Relaxed surfaces of SnO2 (Pbcn)

Miller indices refer to the conventional cell with roughly a = 4.7 Å, b = 5.7 Å, c = 5.2 Å. A slab's termination, or an adsorbate's site, needn't be the most stable one. Unless it was free, the lattice is the bulk crystal's, which may come from another functional.

A (110) slab (24 O and 12 Sn atoms), relaxed in r2SCAN+rVV10:
36
Lattice="5.2267 0 0 0 7.4218 0 0 0 24.0224" pbc="T T F"
O 0.297 0.15 7.154
O 2.316 3.861 7.154
O 3.006 1.076 7.846
O 4.834 4.787 7.846
Sn 3.841 2.927 7.934
Sn 3.999 6.638 7.934
O 0.387 2.484 8.769
O 2.227 6.195 8.769
Sn 1.278 0.651 8.873
Sn 1.336 4.362 8.873
O 2.998 3.431 9.711
O 4.843 7.141 9.711
O 2.193 0.872 10.728
O 0.421 4.583 10.728
O 4.811 1.877 11.542
Sn 3.933 3.698 11.479
O 3.029 5.588 11.542
Sn 3.908 7.409 11.479
Sn 1.319 1.43 12.544
O 2.197 3.251 12.48
Sn 1.294 5.141 12.544
O 0.416 6.962 12.48
O 3.034 0.545 13.295
O 4.806 4.256 13.295
O 0.384 1.698 14.311
O 2.229 5.409 14.311
Sn 3.949 0.767 15.149
Sn 3.891 4.478 15.149
O 3 2.645 15.253
O 4.84 6.355 15.253
Sn 1.228 2.201 16.088
Sn 1.385 5.912 16.088
O 2.221 0.341 16.176
O 0.393 4.052 16.176
O 4.929 1.268 16.868
O 2.911 4.979 16.868

A (111) slab (32 O and 16 Sn atoms), relaxed in r2SCAN+rVV10:
48
Lattice="7.0427 0 0 3.1638 6.7137 0 0 0 25.7305" pbc="T T F"
O 3.317 6.24 7.188
O 7.478 5.937 7.44
O 5.338 3.878 7.567
O 2.21 3.478 8.066
Sn 7.204 4.117 8.147
Sn 5.711 0.456 8.159
O 7.177 1.978 8.323
Sn 3.837 4.805 8.464
Sn 2.091 1.51 8.718
O 4.161 1.572 8.987
O 5.183 6.305 9.283
O 9.445 5.96 9.682
O 7.11 4.314 10.163
O 4.328 4.09 10.408
O 2.118 2.124 10.655
Sn 4.154 2.188 11.063
Sn 5.693 5.53 11.116
O 6.154 1.706 11.174
O 4.057 0.132 11.474
Sn 9.228 6.354 11.625
Sn 7.627 3.026 11.657
O 4.195 6.457 12.108
O 9.042 4.447 12.278
O 6.236 4.237 12.647
O 3.97 2.476 13.083
O 1.164 2.267 13.453
O 6.011 0.257 13.623
Sn 0.979 0.36 14.105
Sn 2.579 3.688 14.073
O 6.149 6.582 14.256
Sn 4.513 1.184 14.614
O 4.052 5.007 14.557
Sn 6.053 4.526 14.667
O 8.089 4.59 15.076
O 5.878 2.624 15.322
O 3.096 2.4 15.567
O 0.762 0.754 16.048
O 5.024 0.409 16.447
O 6.046 5.141 16.743
Sn 8.116 5.204 17.012
Sn 6.369 1.909 17.267
O 3.029 4.736 17.408
Sn 3.002 2.597 17.583
Sn 4.495 6.258 17.571
O 7.996 3.236 17.664
O 4.869 2.836 18.164
O 2.728 0.776 18.29
O 6.89 0.474 18.542

A (021) slab (40 O and 20 Sn atoms), relaxed in r2SCAN+rVV10:
60
Lattice="4.7203 0 0 0 11.9196 0 0 0 26.159" pbc="T T F"
O 0.743 4.927 7.019
O 1.617 10.886 7.019
O 1.005 1.999 7.114
O 1.356 7.959 7.114
Sn 2.189 0.629 7.903
Sn 0.171 6.589 7.903
Sn 0.099 3.421 8.173
Sn 2.261 9.38 8.173
O 3.396 2.063 8.829
O 3.591 5.103 8.756
O 3.685 8.023 8.829
O 3.49 11.063 8.756
O 1.251 0.698 9.715
O 1.11 6.658 9.715
O 1.27 3.618 9.827
O 1.09 9.577 9.827
Sn 2.412 5.25 10.378
Sn 4.669 11.21 10.378
Sn 2.365 2.087 10.741
Sn 4.716 8.047 10.741
O 3.481 3.715 11.298
O 3.6 9.675 11.298
O 3.61 0.672 11.468
O 3.47 6.632 11.468
O 1.319 5.28 12.181
O 1.041 11.24 12.181
O 1.092 2.219 12.331
O 1.268 8.178 12.331
Sn 0.022 3.884 12.886
Sn 2.339 9.843 12.886
Sn 4.699 0.7 13.273
Sn 2.382 6.66 13.273
O 3.629 2.365 13.828
O 3.452 8.325 13.828
O 3.679 5.263 13.978
O 3.401 11.223 13.978
O 1.11 3.911 14.691
O 1.25 9.871 14.691
O 1.24 0.869 14.861
O 1.12 6.829 14.861
Sn 2.356 2.497 15.418
Sn 0.004 8.456 15.418
Sn 0.051 5.293 15.781
Sn 2.309 11.253 15.781
O 3.45 0.966 16.332
O 3.63 6.926 16.332
O 3.47 3.885 16.444
O 3.611 9.845 16.444
O 1.325 2.52 17.33
O 1.036 8.48 17.33
O 1.231 5.44 17.403
O 1.13 11.4 17.403
Sn 4.621 1.163 17.986
Sn 2.46 7.123 17.986
Sn 2.532 3.955 18.256
Sn 4.549 9.915 18.256
O 3.716 2.585 19.045
O 3.365 8.545 19.045
O 3.104 5.617 19.14
O 3.977 11.577 19.14

A (010) slab (16 O and 8 Sn atoms), relaxed in r2SCAN+rVV10:
24
Lattice="4.7203 0 0 0 5.2267 0 0 0 24.5118" pbc="T T F"
O 3.562 2.797 7.089
O 1.158 5.043 7.089
Sn 0 1.307 7.673
Sn 2.36 3.92 8.345
O 3.453 0.339 8.838
O 1.267 2.274 8.838
O 3.451 3.006 9.984
O 1.269 4.834 9.984
Sn 2.36 1.307 10.381
Sn 0 3.92 11.279
O 3.634 0.406 11.663
O 1.087 2.208 11.663
O 3.634 3.019 12.849
O 1.087 4.821 12.849
Sn 0 1.307 13.233
Sn 2.36 3.92 14.131
O 3.451 0.393 14.528
O 1.269 2.22 14.528
O 3.453 2.953 15.674
O 1.267 4.887 15.674
Sn 2.36 1.307 16.166
Sn 0 3.92 16.839
O 3.562 0.184 17.423
O 1.158 2.429 17.423
